Relaxed crystal structures

Ba26EuGe12O3 (I4/m), relaxed in r2SCAN:
{"group": "I4/m", "cell": {"a": 13.479, "c": 16.642}, "sites": [["Eu", "2a", 0, 0, 0], ["Ba", "4e", 0, 0, 0.3332], ["Ba", "8h", 0.1203, 0.357, 0], ["Ba", "16i", 0.1223, 0.3517, 0.3319], ["Ba", "8h", 0.3284, 0.6071, 0], ["Ba", "16i", 0.3286, 0.6038, 0.3383], ["Ge", "8h", 0.0959, 0.761, 0], ["Ge", "16i", 0.0988, 0.7574, 0.3334], ["O", "4e", 0, 0, 0.1538], ["O", "2b", 0, 0, 0.5]]}

Ba35GdGe16O4 (Pm), relaxed in r2SCAN:
{"group": "Pm", "cell": {"a": 13.311, "b": 11.112, "c": 13.605, "beta": 90.16}, "sites": [["Gd", "1a", 0.1234, 0, 0.3501], ["Ba", "1a", 0.0027, 0, 0.0025], ["Ba", "1a", 0.8951, 0, 0.6312], ["Ba", "1a", 0.6367, 0, 0.122], ["Ba", "1a", 0.3496, 0, 0.8758], ["Ba", "1a", 0.3239, 0, 0.6001], ["Ba", "1a", 0.6742, 0, 0.3958], ["Ba", "1a", 0.3962, 0, 0.3266], ["Ba", "1a", 0.6094, 0, 0.6722], ["Ge", "1a", 0.0998, 0, 0.7689], ["Ge", "1a", 0.9238, 0, 0.2507], ["Ge", "1a", 0.2481, 0, 0.1006], ["Ge", "1a", 0.7494, 0, 0.9085], ["O", "1a", 0.5016, 0, 0.4996], ["Ba", "1b", -0.0041, 0.5, -0.0016], ["Ba", "1b", 0.1211, 0.5, 0.3495], ["Ba", "1b", 0.877, 0.5, 0.6556], ["Ba", "1b", 0.6439, 0.5, 0.1228], ["Ba", "1b", 0.3557, 0.5, 0.8792], ["Ba", "1b", 0.3211, 0.5, 0.6097], ["Ba", "1b", 0.6795, 0.5, 0.3936], ["Ba", "1b", 0.3953, 0.5, 0.3321], ["Ba", "1b", 0.6042, 0.5, 0.669], ["Ge", "1b", 0.1002, 0.5, 0.7559], ["Ge", "1b", 0.901, 0.5, 0.2429], ["Ge", "1b", 0.2473, 0.5, 0.0985], ["Ge", "1b", 0.7508, 0.5, 0.9026], ["O", "1b", 0.4961, 0.5, 0.4987], ["Ba", "2c", 0.5008, 0.2496, 0.5007], ["Ba", "2c", 0.6159, 0.2503, 0.8548], ["Ba", "2c", 0.3792, 0.2496, 0.1473], ["Ba", "2c", 0.137, 0.2411, 0.6171], ["Ba", "2c", 0.8717, 0.247, 0.3852], ["Ba", "2c", 0.8271, 0.2473, 0.1097], ["Ba", "2c", 0.1711, 0.2531, 0.8917], ["Ba", "2c", 0.8898, 0.2412, 0.8316], ["Ba", "2c", 0.1082, 0.2496, 0.1679], ["Ge", "2c", 0.5993, 0.2499, 0.2594], ["Ge", "2c", 0.3974, 0.2504, 0.7389], ["Ge", "2c", 0.7472, 0.2488, 0.5982], ["Ge", "2c", 0.2422, 0.2322, 0.394], ["O", "2c", -0.0033, 0.2496, 0.0005]]}

Ba35GdGe16O4 (Pm), relaxed in r2SCANh:
{"group": "Pm", "cell": {"a": 13.263, "b": 11.135, "c": 13.597, "beta": 90.01}, "sites": [["Gd", "1a", 0.1224, 0, 0.349], ["Ba", "1a", 0.0005, 0, 0.0011], ["Ba", "1a", 0.8926, 0, 0.6364], ["Ba", "1a", 0.643, 0, 0.1225], ["Ba", "1a", 0.3502, 0, 0.8772], ["Ba", "1a", 0.3235, 0, 0.6018], ["Ba", "1a", 0.6748, 0, 0.3945], ["Ba", "1a", 0.3956, 0, 0.3275], ["Ba", "1a", 0.6095, 0, 0.6715], ["Ge", "1a", 0.1007, 0, 0.7661], ["Ge", "1a", 0.9218, 0, 0.2501], ["Ge", "1a", 0.2486, 0, 0.1], ["Ge", "1a", 0.7468, 0, 0.9058], ["O", "1a", 0.5018, 0, 0.4993], ["Ba", "1b", -0.0027, 0.5, -0.0022], ["Ba", "1b", 0.1227, 0.5, 0.3438], ["Ba", "1b", 0.8753, 0.5, 0.6593], ["Ba", "1b", 0.6439, 0.5, 0.1231], ["Ba", "1b", 0.3528, 0.5, 0.8779], ["Ba", "1b", 0.3209, 0.5, 0.6085], ["Ba", "1b", 0.6805, 0.5, 0.3933], ["Ba", "1b", 0.3961, 0.5, 0.3321], ["Ba", "1b", 0.6035, 0.5, 0.6689], ["Ge", "1b", 0.0999, 0.5, 0.7546], ["Ge", "1b", 0.9005, 0.5, 0.2446], ["Ge", "1b", 0.2507, 0.5, 0.0996], ["Ge", "1b", 0.7482, 0.5, 0.903], ["O", "1b", 0.4962, 0.5, 0.4989], ["Ba", "2c", 0.5021, 0.2493, 0.501], ["Ba", "2c", 0.6157, 0.2504, 0.8519], ["Ba", "2c", 0.379, 0.2489, 0.1497], ["Ba", "2c", 0.1371, 0.2417, 0.6175], ["Ba", "2c", 0.8732, 0.2461, 0.3869], ["Ba", "2c", 0.8268, 0.2505, 0.1109], ["Ba", "2c", 0.1711, 0.252, 0.8907], ["Ba", "2c", 0.8889, 0.2428, 0.8324], ["Ba", "2c", 0.108, 0.2477, 0.1667], ["Ge", "2c", 0.5995, 0.2497, 0.2579], ["Ge", "2c", 0.3964, 0.2508, 0.74], ["Ge", "2c", 0.7489, 0.2492, 0.5987], ["Ge", "2c", 0.2391, 0.2317, 0.394], ["O", "2c", -0.0032, 0.25, 0]]}

Ba35GdInGe15O4 (Pm), relaxed in r2SCAN:
{"group": "Pm", "cell": {"a": 13.516, "b": 11.168, "c": 13.454, "beta": 90.28}, "sites": [["Gd", "1a", 0.1489, 0, 0.3304], ["Ba", "1a", 0.0054, 0, 0.0018], ["Ba", "1a", 0.8937, 0, 0.6165], ["Ba", "1a", 0.6409, 0, 0.1221], ["Ba", "1a", 0.3457, 0, 0.8811], ["Ba", "1a", 0.3299, 0, 0.6022], ["Ba", "1a", 0.6757, 0, 0.3983], ["Ba", "1a", 0.408, 0, 0.3263], ["Ba", "1a", 0.6096, 0, 0.6764], ["Ge", "1a", 0.0968, 0, 0.7589], ["In", "1a", 0.9251, 0, 0.2604], ["Ge", "1a", 0.2406, 0, 0.1099], ["Ge", "1a", 0.7522, 0, 0.9081], ["O", "1a", 0.5024, 0, 0.5019], ["Ba", "1b", -0.008, 0.5, -0.0083], ["Ba", "1b", 0.1205, 0.5, 0.3587], ["Ba", "1b", 0.8751, 0.5, 0.6562], ["Ba", "1b", 0.6441, 0.5, 0.1217], ["Ba", "1b", 0.3561, 0.5, 0.8812], ["Ba", "1b", 0.3273, 0.5, 0.6106], ["Ba", "1b", 0.6699, 0.5, 0.3937], ["Ba", "1b", 0.3927, 0.5, 0.3299], ["Ba", "1b", 0.6069, 0.5, 0.6726], ["Ge", "1b", 0.1019, 0.5, 0.7479], ["Ge", "1b", 0.9056, 0.5, 0.2403], ["Ge", "1b", 0.2458, 0.5, 0.0974], ["Ge", "1b", 0.7534, 0.5, 0.9002], ["O", "1b", 0.4969, 0.5, 0.4991], ["Ba", "2c", 0.5011, 0.25, 0.5027], ["Ba", "2c", 0.6173, 0.2506, 0.8573], ["Ba", "2c", 0.377, 0.2485, 0.1464], ["Ba", "2c", 0.1408, 0.243, 0.6129], ["Ba", "2c", 0.8592, 0.2604, 0.3848], ["Ba", "2c", 0.8278, 0.2515, 0.1063], ["Ba", "2c", 0.1674, 0.2565, 0.8898], ["Ba", "2c", 0.8893, 0.2337, 0.8264], ["Ba", "2c", 0.1042, 0.2604, 0.1694], ["Ge", "2c", 0.5983, 0.251, 0.2574], ["Ge", "2c", 0.3982, 0.2489, 0.7443], ["Ge", "2c", 0.7428, 0.2493, 0.6015], ["Ge", "2c", 0.2527, 0.2332, 0.3928], ["O", "2c", -0.0022, 0.2507, -0.0033]]}

Ba35GdSnGe15O4 (Pm), relaxed in r2SCAN:
{"group": "Pm", "cell": {"a": 13.408, "b": 11.144, "c": 13.559, "beta": 90.58}, "sites": [["Gd", "1a", 0.1407, 0, 0.3448], ["Ba", "1a", 0.0046, 0, 0.0041], ["Ba", "1a", 0.9142, 0, 0.5905], ["Ba", "1a", 0.6441, 0, 0.1281], ["Ba", "1a", 0.3489, 0, 0.8787], ["Ba", "1a", 0.3285, 0, 0.5999], ["Ba", "1a", 0.6739, 0, 0.3994], ["Ba", "1a", 0.4048, 0, 0.3247], ["Ba", "1a", 0.6165, 0, 0.6751], ["Ge", "1a", 0.0942, 0, 0.7644], ["Sn", "1a", 0.92, 0, 0.258], ["Ge", "1a", 0.2434, 0, 0.1058], ["Ge", "1a", 0.7464, 0, 0.9127], ["O", "1a", 0.503, 0, 0.5005], ["Ba", "1b", -0.006, 0.5, -0.0128], ["Ba", "1b", 0.1206, 0.5, 0.3564], ["Ba", "1b", 0.8779, 0.5, 0.6595], ["Ba", "1b", 0.6388, 0.5, 0.1225], ["Ba", "1b", 0.3546, 0.5, 0.8795], ["Ba", "1b", 0.3267, 0.5, 0.6103], ["Ba", "1b", 0.6698, 0.5, 0.394], ["Ba", "1b", 0.3921, 0.5, 0.3308], ["Ba", "1b", 0.6095, 0.5, 0.6703], ["Ge", "1b", 0.1044, 0.5, 0.7505], ["Ge", "1b", 0.9049, 0.5, 0.2379], ["Ge", "1b", 0.2459, 0.5, 0.0971], ["Ge", "1b", 0.7513, 0.5, 0.9024], ["O", "1b", 0.4985, 0.5, 0.499], ["Ba", "2c", 0.5009, 0.2492, 0.5028], ["Ba", "2c", 0.6149, 0.2511, 0.8572], ["Ba", "2c", 0.3766, 0.2488, 0.1481], ["Ba", "2c", 0.1443, 0.2419, 0.6152], ["Ba", "2c", 0.8579, 0.262, 0.3801], ["Ba", "2c", 0.8261, 0.2566, 0.0985], ["Ba", "2c", 0.168, 0.2528, 0.8907], ["Ba", "2c", 0.8897, 0.2233, 0.8216], ["Ba", "2c", 0.1041, 0.2573, 0.1689], ["Ge", "2c", 0.5987, 0.2513, 0.2592], ["Ge", "2c", 0.3974, 0.2493, 0.7411], ["Ge", "2c", 0.7481, 0.2478, 0.598], ["Ge", "2c", 0.2502, 0.2341, 0.3919], ["O", "2c", -0.0037, 0.2491, -0.0029]]}

Ba35GdGe15AsO4 (Pm), relaxed in r2SCAN:
{"group": "Pm", "cell": {"a": 13.241, "b": 11.044, "c": 13.773, "beta": 90.98}, "sites": [["Gd", "1a", 0.1068, 0, 0.3752], ["Ba", "1a", -0.0017, 0, -0.0014], ["Ba", "1a", 0.894, 0, 0.6368], ["Ba", "1a", 0.6493, 0, 0.1261], ["Ba", "1a", 0.3573, 0, 0.8711], ["Ba", "1a", 0.3241, 0, 0.6003], ["Ba", "1a", 0.67, 0, 0.3976], ["Ba", "1a", 0.3872, 0, 0.3283], ["Ba", "1a", 0.612, 0, 0.671], ["Ge", "1a", 0.1018, 0, 0.7718], ["Ge", "1a", 0.9222, 0, 0.2478], ["As", "1a", 0.2518, 0, 0.0881], ["Ge", "1a", 0.7497, 0, 0.9071], ["O", "1a", 0.4978, 0, 0.4967], ["Ba", "1b", 0.0041, 0.5, 0.0031], ["Ba", "1b", 0.1193, 0.5, 0.3474], ["Ba", "1b", 0.8786, 0.5, 0.6555], ["Ba", "1b", 0.6357, 0.5, 0.1196], ["Ba", "1b", 0.3609, 0.5, 0.8814], ["Ba", "1b", 0.32, 0.5, 0.6084], ["Ba", "1b", 0.6777, 0.5, 0.3942], ["Ba", "1b", 0.3921, 0.5, 0.3317], ["Ba", "1b", 0.6045, 0.5, 0.6682], ["Ge", "1b", 0.1015, 0.5, 0.763], ["Ge", "1b", 0.9002, 0.5, 0.2422], ["Ge", "1b", 0.2513, 0.5, 0.1036], ["Ge", "1b", 0.7527, 0.5, 0.9054], ["O", "1b", 0.4941, 0.5, 0.4981], ["Ba", "2c", 0.4988, 0.25, 0.5003], ["Ba", "2c", 0.6135, 0.2499, 0.8558], ["Ba", "2c", 0.3868, 0.2467, 0.139], ["Ba", "2c", 0.1371, 0.2431, 0.6246], ["Ba", "2c", 0.8691, 0.2468, 0.3847], ["Ba", "2c", 0.8274, 0.2554, 0.1077], ["Ba", "2c", 0.1745, 0.2514, 0.8964], ["Ba", "2c", 0.8896, 0.2471, 0.8332], ["Ba", "2c", 0.11, 0.2362, 0.1715], ["Ge", "2c", 0.599, 0.2493, 0.2627], ["Ge", "2c", 0.3964, 0.2514, 0.7342], ["Ge", "2c", 0.7478, 0.2498, 0.597], ["Ge", "2c", 0.2332, 0.2283, 0.3999], ["O", "2c", 0.0001, 0.2484, 0.0031]]}

Ba35GdGe15SiO4 (Pm), relaxed in r2SCAN:
{"group": "Pm", "cell": {"a": 13.318, "b": 11.12, "c": 13.575, "beta": 90.13}, "sites": [["Gd", "1a", 0.1262, 0, 0.3441], ["Ba", "1a", 0.0028, 0, 0.0033], ["Ba", "1a", 0.8937, 0, 0.6328], ["Ba", "1a", 0.6412, 0, 0.1238], ["Ba", "1a", 0.3486, 0, 0.8783], ["Ba", "1a", 0.3236, 0, 0.6002], ["Ba", "1a", 0.6746, 0, 0.3968], ["Ba", "1a", 0.3976, 0, 0.3263], ["Ba", "1a", 0.6083, 0, 0.673], ["Ge", "1a", 0.0999, 0, 0.7687], ["Ge", "1a", 0.9232, 0, 0.2502], ["Si", "1a", 0.2447, 0, 0.1048], ["Ge", "1a", 0.7498, 0, 0.908], ["O", "1a", 0.5018, 0, 0.5], ["Ba", "1b", -0.0043, 0.5, -0.0029], ["Ba", "1b", 0.1216, 0.5, 0.3505], ["Ba", "1b", 0.8769, 0.5, 0.6554], ["Ba", "1b", 0.6432, 0.5, 0.1226], ["Ba", "1b", 0.3555, 0.5, 0.8792], ["Ba", "1b", 0.3214, 0.5, 0.6099], ["Ba", "1b", 0.68, 0.5, 0.3935], ["Ba", "1b", 0.3956, 0.5, 0.3315], ["Ba", "1b", 0.6045, 0.5, 0.6695], ["Ge", "1b", 0.1004, 0.5, 0.7551], ["Ge", "1b", 0.9015, 0.5, 0.2433], ["Ge", "1b", 0.2478, 0.5, 0.0985], ["Ge", "1b", 0.751, 0.5, 0.9026], ["O", "1b", 0.4962, 0.5, 0.499], ["Ba", "2c", 0.5007, 0.2499, 0.5008], ["Ba", "2c", 0.6157, 0.2501, 0.8558], ["Ba", "2c", 0.3789, 0.2484, 0.1468], ["Ba", "2c", 0.1368, 0.2408, 0.6161], ["Ba", "2c", 0.8727, 0.2464, 0.3856], ["Ba", "2c", 0.8273, 0.2488, 0.1096], ["Ba", "2c", 0.1707, 0.2532, 0.8912], ["Ba", "2c", 0.8896, 0.2409, 0.8313], ["Ba", "2c", 0.1079, 0.2523, 0.1677], ["Ge", "2c", 0.5991, 0.2498, 0.2591], ["Ge", "2c", 0.3974, 0.2497, 0.7397], ["Ge", "2c", 0.747, 0.2487, 0.5983], ["Ge", "2c", 0.243, 0.2322, 0.3932], ["O", "2c", -0.0033, 0.2503, 0.0001]]}

Ba35GdGe16O4 (P4/m), relaxed in r2SCAN:
{"group": "P4/m", "cell": {"a": 13.468, "c": 11.082}, "sites": [["Gd", "1a", 0, 0, 0], ["Ba", "1b", 0, 0, 0.5], ["Ba", "2h", 0.5, 0.5, 0.25], ["Ba", "4j", 0.1185, 0.354, 0], ["Ba", "4k", 0.1228, 0.3469, 0.5], ["Ba", "8l", 0.6204, 0.8591, 0.2488], ["Ba", "4j", 0.3285, 0.6077, 0], ["Ba", "4k", 0.3267, 0.6046, 0.5], ["Ba", "8l", 0.8274, 0.1046, 0.2414], ["Ge", "4j", 0.094, 0.7707, 0], ["Ge", "4k", 0.0996, 0.7601, 0.5], ["Ge", "8l", 0.5985, 0.2554, 0.2493], ["O", "2g", 0, 0, 0.212], ["O", "1c", 0.5, 0.5, 0], ["O", "1d", 0.5, 0.5, 0.5]]}
